Relaxed crystal structures

NiGa (P213), relaxed in r2SCAN+rVV10:
{"group": "P2_13", "cell": {"a": 4.592}, "sites": [["Ni", "4a", 0.1428, 0.1428, 0.1428], ["Ga", "4a", 0.8432, 0.8432, 0.8432]]}

NiSi (Pmmn), relaxed in r2SCAN+rVV10:
{"group": "Pmmn", "origin": 2, "cell": {"a": 3.277, "b": 2.937, "c": 4.666}, "sites": [["Ni", "2a", 0.25, 0.25, 0.1565], ["Si", "2a", 0.25, 0.25, 0.6567]]}

NiGe (Pnma), relaxed in r2SCAN+rVV10:
{"group": "Pnma", "cell": {"a": 5.281, "b": 3.453, "c": 5.765}, "sites": [["Ni", "4c", 0.0058, 0.25, 0.1916], ["Ge", "4c", 0.1896, 0.25, 0.5872]]}
